Crystal record: CsKNaAu3Bi2 (R3m)

CsKNaAu3Bi2 was derived from CsRb2Au3As2 (R-3m; itself a constructed crystal) by replacing As by Bi, then replacing Rb by Na, then replacing 50% of the Na by K in an ordered pattern.

Method
We optimised the atoms and lattice with plane-wave HSE06 in our DFT code, keeping the symmetry. For comparison we relaxed it with r2SCAN (our DFT code) and r2SCAN+SOC (our DFT code).

Computing times, on virtual CPUs of a shared AMD EPYC server
Method | k-points | One run
HSE06 (our DFT code) | 5×5×5 | 62 s on 6 CPUs
r2SCAN (our DFT code) | 5×5×5 | 66 s on 1 CPU
r2SCAN+SOC (our DFT code) | 5×5×5 | 74 s on 2 CPUs
TASK (GPAW) | 5×5×5 | not given
revM11 (VASP) | 3×3×3 | not given
One run is the wall time to compute the 8-atom cell from scratch, at fixed geometry with those k-points, plus any analysis of its bands, orbitals and charges, which differs between methods.

Structure
The crystal is trigonal (R3m). Its primitive cell in fractional coordinates:
a, b, c = 8.435, 8.435, 8.435 Å; α, β, γ = 43.45°, 43.45°, 43.45°
Bi 0.2603 0.2603 0.2603
Bi 0.7434 0.7434 0.7434
K 0.422 0.422 0.422
Na 0.572 0.572 0.572
Cs 0.9981 0.9981 0.9981
Au 0.0025 0.0025 0.4993
Au 0.4993 0.0025 0.0025
Au 0.0025 0.4993 0.0025

Stability
At 0 K, HSE06 finds no imaginary vibration at the zone centre. Its HSE06 energy of mixing from CsNa2Au3Bi2 and CsK2Au3Bi2 in the R-3m structure is +11 meV/atom.

Properties
Property | HSE06 | r2SCAN | r2SCAN+SOC
Band gap (eV) | 1.20 | 0.86 | 0.26
Formation energy (eV/atom) | −0.387 | −0.418 | −0.391
Volume per atom (Å³) | 32.19 | 31.49 | 31.19
Harmonic-mean electron mass (m_e) | n/a | 0.146 | n/a
Harmonic-mean hole mass (m_e) | n/a | 0.25 | n/a

In HSE06 the gap is direct. revM11 typically makes a semiconductor's gap 4.3 eV too wide. The hybrid revM11 in the program VASP disagrees on the band gap, giving 4.81 eV. TASK in the program GPAW disagrees on the band gap, giving 1.57 eV.